Relaxed point defects in ScRe3N6 (P6322)

Each is one defect in a periodic cell, named by the atoms that it adds and removes. Nearby atoms may have rearranged, and its site needn't be the most stable one. Unless it was free, the lattice is the bulk crystal's, which may come from another functional.

One interstitial He atom (HeN48Re24Sc8), relaxed in r2SCAN with the lattice free:
81
Lattice="4.8557 8.4103 0 4.8557 -8.4103 0 0 0 -11.0867" pbc="T T T"
N 5.67 -6.971 -9.855
N 0.841 -1.42 -9.855
N 8.063 -0.013 -9.855
N 3.258 -5.611 -9.841
N 5.657 -4.212 -9.844
N 3.237 -2.788 -9.844
N 8.091 -2.783 -9.841
N 5.681 -1.404 -9.844
N 3.226 -0.011 -9.841
N 5.662 1.42 -9.842
N 3.256 2.802 -9.842
N 5.657 4.195 -9.842
Sc 4.858 -5.582 -8.32
Sc 2.45 -1.411 -8.32
Sc 7.266 -1.411 -8.32
He 0.003 0.002 -8.32
Sc 4.858 2.806 -8.32
N 4.046 -6.971 -6.785
N 6.459 -5.611 -6.799
N 4.059 -4.212 -6.796
N 1.625 -2.783 -6.799
N 6.48 -2.788 -6.796
N 4.036 -1.404 -6.796
N 8.876 -1.42 -6.785
N 1.653 -0.013 -6.785
N 6.491 -0.011 -6.799
N 4.054 1.42 -6.798
N 6.461 2.802 -6.798
N 4.06 4.195 -6.798
Re 3.234 -5.595 -5.536
Re 5.674 -4.204 -5.543
Re 3.236 -2.806 -5.543
Re 0.809 -1.394 -5.542
Re 5.665 -1.394 -5.543
Re 3.251 0.002 -5.536
Re 8.102 0.002 -5.542
Re 0.809 1.398 -5.542
Re 5.665 1.398 -5.545
Re 3.236 2.811 -5.545
Re 5.674 4.208 -5.545
Re 3.234 5.599 -5.536
N 4.06 -4.19 -4.287
N 6.46 -2.798 -4.287
N 4.055 -1.416 -4.287
N 1.634 0.013 -4.286
N 6.489 0.014 -4.29
N 4.036 1.411 -4.289
N 8.889 1.41 -4.286
N 1.625 2.789 -4.29
N 6.477 2.791 -4.289
N 4.062 4.215 -4.289
N 6.461 5.614 -4.29
N 4.052 6.994 -4.286
Sc 4.858 -2.801 -2.777
Sc 2.432 1.405 -2.777
Sc 7.285 1.405 -2.777
Sc 4.858 5.607 -2.777
N 5.656 -4.19 -1.266
N 3.257 -2.798 -1.266
N 5.662 -1.416 -1.266
N 3.227 0.014 -1.263
N 8.082 0.013 -1.267
N 0.828 1.41 -1.267
N 5.68 1.411 -1.265
N 3.24 2.791 -1.265
N 8.092 2.789 -1.263
N 5.655 4.215 -1.265
N 3.256 5.614 -1.263
N 5.665 6.994 -1.267
Re 4.052 -7.012 -0.011
Re 4.043 -4.204 -0.011
Re 1.627 -2.811 -0.017
Re 6.481 -2.806 -0.011
Re 4.052 -1.394 -0.011
Re 1.615 0.002 -0.011
Re 6.465 0.002 -0.017
Re 4.052 1.398 -0.009
Re 1.627 2.816 -0.017
Re 6.48 2.811 -0.009
Re 4.043 4.208 -0.009
Re 4.052 7.016 -0.011
